Relaxed point defects in W2SiBe3 (R-3m)

Each is one defect in a periodic cell, named by the atoms that it adds and removes. Nearby atoms may have rearranged, and its site needn't be the most stable one. Unless it was free, the lattice is the bulk crystal's, which may come from another functional.

One interstitial H atom (Be18HSi6W12), relaxed in r2SCAN with the lattice free:
37
Lattice="-6.7334 11.6553 -0.0103 6.7282 -19.4284 0.014 -15.6991 37.5563 7.5246" pbc="T T T"
Si 0.02 -7.783 0.026
Si -2.221 3.871 0.017
Si -4.476 7.762 0.013
W 2.264 -9.08 0.511
W 0.018 -5.196 0.503
W -2.257 -1.294 0.467
Be 1.144 -7.119 1.912
H -1.321 -1.828 1.885
Be -1.091 0.658 1.911
Be -2.234 2.568 1.906
Be -3.359 4.502 1.906
Be -4.461 6.461 1.906
Be -5.578 8.399 1.912
Be -6.598 10.377 1.92
Be -7.798 16.067 1.914
Be -10.072 20.056 1.896
W -6.698 14.229 3.308
W -8.969 18.129 3.346
W -11.185 22.002 3.298
Si -2.22 1.289 3.801
Si -11.201 24.589 3.782
Si -13.418 28.468 3.798
W -4.456 7.752 4.286
W -6.713 11.637 4.275
W -8.955 15.531 4.273
Be -8.949 19.416 5.678
Be -10.07 21.354 5.672
Be -11.192 23.299 5.669
Be -12.322 25.242 5.656
Be -13.438 27.179 5.666
Be -14.559 29.126 5.669
Be -12.311 29.128 5.669
Be -14.557 33.011 5.659
Be -16.805 36.894 5.664
W -15.672 34.954 7.047
W -13.432 31.07 7.065
W -17.925 38.839 7.062
